Relaxed crystal structures

Y3Au2 (P4/mbm), relaxed in r2SCAN:
{"group": "P4/mbm", "cell": {"a": 8.121, "c": 3.841}, "sites": [["Y", "2a", 0, 0, 0], ["Y", "4h", 0.1607, 0.6607, 0.5], ["Au", "4g", 0.3652, 0.8652, 0]]}

YPd2Si2 (I4/mmm), relaxed in r2SCAN:
{"group": "I4/mmm", "cell": {"a": 4.129, "c": 9.954}, "sites": [["Y", "2a", 0, 0, 0], ["Pd", "4d", 0, 0.5, 0.25], ["Si", "4e", 0, 0, 0.3832]]}

YNb7Zn2 (P4/mmm), relaxed in r2SCAN:
{"group": "P4/mmm", "cell": {"a": 3.348, "c": 16.417}, "sites": [["Y", "1a", 0, 0, 0], ["Zn", "2h", 0.5, 0.5, 0.1187], ["Nb", "2g", 0, 0, 0.2071], ["Nb", "2h", 0.5, 0.5, 0.3013], ["Nb", "2g", 0, 0, 0.3991], ["Nb", "1d", 0.5, 0.5, 0.5]]}

YNb2Rh2 (I4/mmm), relaxed in PBEsol:
{"group": "I4/mmm", "cell": {"a": 3.14, "c": 18.065}, "sites": [["Y", "2a", 0, 0, 0], ["Rh", "4e", 0, 0, 0.3813], ["Nb", "4e", 0, 0, 0.1985]]}

LaYRh6H2 (Fm-3m), relaxed in r2SCAN:
{"group": "Fm-3m", "cell": {"a": 8.202}, "sites": [["Y", "4a", 0, 0, 0], ["La", "4b", 0.5, 0.5, 0.5], ["Rh", "24d", 0, 0.25, 0.25], ["H", "8c", 0.25, 0.25, 0.25]]}

Y2Mo10Rh3 (I4/mmm), relaxed in PBEsol:
{"group": "I4/mmm", "cell": {"a": 3.143, "c": 49.432}, "sites": [["Rh", "2a", 0, 0, 0], ["Y", "4e", 0, 0, 0.4628], ["Rh", "4e", 0, 0, 0.0786], ["Mo", "4e", 0, 0, 0.3909], ["Mo", "4e", 0, 0, 0.1397], ["Mo", "4e", 0, 0, 0.3291], ["Mo", "4e", 0, 0, 0.2028], ["Mo", "4e", 0, 0, 0.2658]]}

YNb4TcRu4 (R-3m), relaxed in r2SCAN:
{"group": "R-3m", "cell": {"a": 4.521, "c": 27.981}, "sites": [["Y", "3a", 0, 0, 0], ["Ru", "6c", 0, 0, 0.1037], ["Nb", "6c", 0, 0, 0.1992], ["Ru", "6c", 0, 0, 0.295], ["Nb", "6c", 0, 0, 0.4037], ["Tc", "3b", 0, 0, 0.5]]}

YNb4TcRu4 (P4/mmm), relaxed in r2SCAN:
{"group": "P4/mmm", "cell": {"a": 3.165, "c": 16.719}, "sites": [["Y", "1a", 0, 0, 0], ["Ru", "2h", 0.5, 0.5, 0.1285], ["Nb", "2g", 0, 0, 0.2111], ["Ru", "2h", 0.5, 0.5, 0.3113], ["Nb", "2g", 0, 0, 0.4064], ["Tc", "1d", 0.5, 0.5, 0.5]]}

YNb4TcOs4 (P4/mmm), relaxed in PBEsol:
{"group": "P4/mmm", "cell": {"a": 3.14, "c": 16.782}, "sites": [["Y", "1a", 0, 0, 0], ["Os", "2h", 0.5, 0.5, 0.1272], ["Nb", "2g", 0, 0, 0.2117], ["Os", "2h", 0.5, 0.5, 0.3127], ["Nb", "2g", 0, 0, 0.4067], ["Tc", "1d", 0.5, 0.5, 0.5]]}

YNb4TcRu4 (P4/m), relaxed in r2SCAN:
{"group": "P4/m", "cell": {"a": 7.223, "c": 3.166}, "sites": [["Y", "1a", 0, 0, 0], ["Nb", "4j", 0.2051, 0.4027, 0], ["Ru", "4k", 0.3184, 0.108, 0.5], ["Tc", "1d", 0.5, 0.5, 0.5]]}

YRu2RhB (P4/mmm), relaxed in PBEsol:
{"group": "P4/mmm", "cell": {"a": 4.156, "c": 4.133}, "sites": [["Y", "1a", 0, 0, 0], ["Rh", "1c", 0.5, 0.5, 0], ["Ru", "2e", 0, 0.5, 0.5], ["B", "1d", 0.5, 0.5, 0.5]]}
